Relaxed point defects in SnTe3CaMg (P3m1)

Each is one defect in a periodic cell, named by the atoms that it adds and removes. Nearby atoms may have rearranged, and its site needn't be the most stable one. Unless it was free, the lattice is the bulk crystal's, which may come from another functional.

One interstitial H atom (Ca9HMg9Sn9Te27, charge +1), loosely relaxed in r2SCAN+rVV10:
55
Lattice="-13.169 0 0 -6.5845 -11.4047 0 -6.5845 3.8016 10.8243" pbc="T T T"
Sn -17.563 -7.628 0.038
Sn -13.165 -7.609 0.017
Sn -15.366 -3.844 0.018
Sn -8.781 -7.586 0.084
Sn -4.518 -0.094 0.129
Sn -13.112 -0.12 0.17
Te -19.741 -8.908 1.921
Te -15.344 -8.898 1.882
Te -10.966 -8.906 1.895
Te -17.565 -5.087 1.899
Te -13.149 -5.078 1.895
Te -8.753 -5.092 1.898
Te -15.391 -1.298 1.913
Te -10.896 -1.283 1.889
Te -6.588 -1.283 1.879
Ca -19.736 -6.376 3.821
Ca -15.355 -6.358 3.777
Ca -10.962 -6.371 3.794
Ca -17.546 -2.571 3.825
Ca -8.728 -2.557 3.814
Ca -13.152 -2.538 3.78
Ca -15.356 1.247 3.828
Ca -10.946 1.261 3.816
Ca -6.575 1.27 3.82
Te -10.898 -3.797 5.642
Te -21.949 -7.628 5.719
Te -17.528 -7.625 5.72
Te -13.175 -7.606 5.724
Te -19.74 -3.839 5.71
Te -15.328 -3.847 5.712
Te -17.559 -0.04 5.705
Te -13.146 -0.036 5.695
Te -8.758 -0.042 5.702
Mg -13.009 -4.974 7.101
Mg -17.55 -5.064 7.271
Mg -15.349 -1.29 7.326
Mg -10.969 -1.289 7.347
Mg -8.758 2.443 7.306
Mg -17.562 2.49 7.332
Mg -13.154 2.496 7.314
Mg -21.942 -5.122 7.352
Mg -19.739 -1.307 7.356
H -13.83 -5.949 8.752
Te -13.161 -2.588 8.94
Te -15.346 1.236 8.947
Te -19.703 -6.375 8.964
Te -11.009 -6.376 8.963
Te -17.523 -2.585 8.956
Te -8.778 -2.584 8.955
Te -10.964 1.234 8.963
Te -6.572 1.219 8.969
Te -15.444 -6.483 9.067
Sn -21.95 -7.581 10.761
Sn -13.161 -0.059 10.796
Sn -17.542 -0.04 10.819

One interstitial H atom (Ca9HMg9Sn9Te27, atomic moments summing to 0.6 μB), loosely relaxed in r2SCAN+rVV10:
55
Lattice="-13.169 0 0 -6.5845 -11.4047 0 -6.5845 3.8016 10.8243" pbc="T T T"
Sn -17.56 -7.633 0.013
Sn -13.163 -7.625 0.032
Sn -8.774 -7.627 0.026
Sn -15.363 -3.831 0.028
Sn -10.96 -3.829 0.019
Sn -6.581 -3.829 0.026
Sn -4.452 -0.06 0.038
Sn -13.146 -0.052 0.065
Te -19.746 -8.89 1.905
Te -15.354 -8.894 1.9
Te -10.97 -8.903 1.9
Te -17.55 -5.089 1.91
Te -13.158 -5.091 1.907
Te -8.774 -5.094 1.908
Te -15.359 -1.289 1.904
Te -10.97 -1.283 1.894
Te -6.599 -1.32 1.965
Ca -19.743 -6.358 3.808
Ca -15.355 -6.371 3.8
Ca -10.965 -6.383 3.797
Ca -17.553 -2.56 3.816
Ca -8.754 -2.55 3.804
Ca -13.165 -2.548 3.788
Ca -15.356 1.243 3.806
Ca -6.578 1.241 3.811
Ca -10.96 1.25 3.803
Te -21.938 -7.642 5.703
Te -17.551 -7.639 5.707
Te -13.165 -7.639 5.713
Te -19.743 -3.848 5.725
Te -15.356 -3.847 5.713
Te -10.905 -3.811 5.66
Te -17.548 -0.036 5.712
Te -13.156 -0.04 5.696
Te -8.774 -0.031 5.715
Mg -13.038 -4.965 7.09
Mg -17.552 -5.112 7.335
Mg -19.744 -1.306 7.34
Mg -15.353 -1.297 7.341
Mg -17.552 2.5 7.336
Mg -13.158 2.488 7.323
Mg -8.771 2.488 7.333
Mg -21.916 -5.133 7.363
Mg -10.968 -1.288 7.353
H -13.639 -5.895 8.574
Te -24.049 -6.402 8.998
Te -19.734 -6.389 8.974
Te -17.545 -2.576 8.96
Te -8.772 -2.573 8.959
Te -13.157 -2.545 8.961
Te -15.349 1.227 8.958
Te -10.97 1.226 8.967
Te -6.573 1.229 8.965
Te -15.527 -6.477 9.087
Sn -21.939 -7.608 10.804

One interstitial H atom (Ca24HMg24Sn24Te72, charge -1), relaxed in r2SCAN+rVV10:
145
Lattice="6.5845 11.4047 -10.8243 6.5845 11.4047 10.8243 13.169 -7.6031 -10.8243" pbc="T T T"
Ca 17.605 5.071 -17.845
Te 17.563 0.018 -15.982
Te 15.385 3.804 -15.963
Te 13.174 7.6 -15.975
Te 17.545 7.607 -15.956
Te 21.825 7.669 -15.828
Mg 15.35 -1.249 -14.365
Mg 17.598 2.551 -14.364
Mg 13.186 2.539 -14.335
Mg 15.361 6.338 -14.34
Mg 19.713 6.317 -14.311
Mg 17.551 10.138 -14.336
Mg 21.942 10.176 -14.31
Te 10.977 8.81 -12.773
Te 15.376 1.269 -12.73
Te 13.179 5.072 -12.715
Te 17.551 5.065 -12.714
Te 15.355 8.871 -12.72
Te 19.721 8.884 -12.682
Sn 15.335 -3.785 -10.908
Sn 10.97 11.38 -10.898
Sn 13.207 -0.031 -10.797
Sn 10.981 3.805 -10.807
Sn 15.355 3.793 -10.801
Sn 8.802 7.633 -10.782
Sn 13.158 7.638 -10.791
Sn 17.551 7.612 -10.801
Sn 6.6 11.421 -10.777
Sn 15.339 11.417 -10.788
Sn 19.743 11.404 -10.803
Te 13.241 -5.066 -8.902
Te 10.984 -1.269 -8.926
Te 15.395 -1.324 -8.9
Te 8.788 2.534 -8.92
Te 13.194 2.514 -8.909
Te 17.555 2.52 -8.919
Te 10.982 6.331 -8.911
Te 15.348 6.342 -8.906
Te 19.743 6.333 -8.918
Te 6.595 6.358 -8.913
Te 17.547 10.15 -8.915
Te 21.949 10.146 -8.921
Te 8.817 10.215 -8.893
Te 13.137 10.199 -8.897
Te 15.293 13.94 -8.903
Te 19.737 13.951 -8.91
Te 24.153 13.952 -8.921
Ca 8.784 -2.538 -7.034
Ca 13.157 -2.529 -7.024
Ca 15.383 1.222 -7.017
Ca 6.589 1.263 -7.033
Ca 10.978 1.262 -7.033
Ca 13.179 5.048 -7.022
Ca 8.777 5.063 -7.03
Ca 17.547 5.059 -7.033
Ca 6.607 8.909 -7.033
Ca 10.976 8.857 -7.027
Ca 15.335 8.895 -7.028
Ca 19.747 8.872 -7.032
Ca 17.516 12.683 -7.028
Ca 21.946 12.681 -7.037
Ca 9.062 12.832 -6.96
Ca 12.889 12.833 -6.963
Ca 15.372 16.475 -7.03
Ca 19.774 16.473 -7.025
H 10.973 13.932 -6.469
Te 6.581 3.799 -5.151
Te 10.976 3.793 -5.151
Te 19.739 3.782 -5.154
Te 8.774 7.593 -5.15
Te 17.537 7.603 -5.158
Te 21.939 7.604 -5.152
Te 6.649 11.44 -5.155
Te 15.299 11.436 -5.162
Te 19.739 11.419 -5.16
Te 8.782 -0.005 -5.15
Te 13.154 0.005 -5.128
Te 15.369 3.775 -5.136
Te 13.177 7.58 -5.131
Te 17.578 15.207 -5.134
Te 10.977 11.256 -5.002
Te 13.299 15.272 -5
Mg 10.978 13.936 -3.676
Mg 17.506 10.165 -3.558
Mg 6.586 -1.281 -3.534
Mg 4.385 2.533 -3.533
Mg 8.789 2.535 -3.534
Mg 13.161 2.533 -3.513
Mg 17.562 2.487 -3.537
Mg 6.589 6.342 -3.539
Mg 10.989 6.34 -3.53
Mg 15.367 6.312 -3.509
Mg 19.729 6.334 -3.538
Mg 8.746 10.105 -3.485
Mg 13.201 10.103 -3.473
Mg 15.41 13.924 -3.474
Mg 17.56 17.72 -3.529
Mg 13.179 17.78 -3.482
Te 4.383 5.088 -1.95
Te 8.829 5.093 -1.951
Te 19.691 8.905 -1.964
Te 2.173 1.254 -1.95
Te 6.603 1.252 -1.946
Te 10.966 1.268 -1.893
Te 15.36 1.27 -1.891
Te 13.165 5.055 -1.889
Te 17.559 5.052 -1.901
Te 6.578 8.857 -1.893
Te 15.373 8.85 -1.89
Te 8.784 12.671 -1.881
Te 13.162 12.675 -1.878
Te 17.576 12.668 -1.89
Te 10.973 16.463 -1.88
Te 13.176 20.28 -1.89
Te 10.97 8.831 -1.845
Te 15.394 16.493 -1.846
Sn 6.603 3.819 -0.076
Sn 10.938 3.793 0.032
Sn 15.363 3.813 0.023
Sn 4.381 7.582 0.045
Sn 8.763 7.57 0.041
Sn 13.168 7.596 0.017
Sn 17.605 7.586 0.028
Sn 6.598 11.406 0.01
Sn 10.973 11.405 0.006
Sn 15.355 11.41 0.001
Sn 8.785 15.201 0.009
Sn 13.169 15.209 0.008
Sn 10.979 18.994 0.01
Te 4.386 2.539 1.536
Te 6.536 6.272 1.93
Te 10.983 6.336 1.913
Te 15.398 6.329 1.914
Te 8.768 10.124 1.909
Te 13.176 10.135 1.905
Te 10.975 13.942 1.907
Ca 6.561 8.828 3.793
Ca 10.976 8.873 3.794
Ca 8.769 12.664 3.791
Ca 10.974 16.483 3.791
Ca 4.39 4.743 3.864
Te 4.391 7.525 5.672
Te 8.783 7.605 5.675
Te 10.972 11.403 5.674
Mg 8.776 10.123 7.286
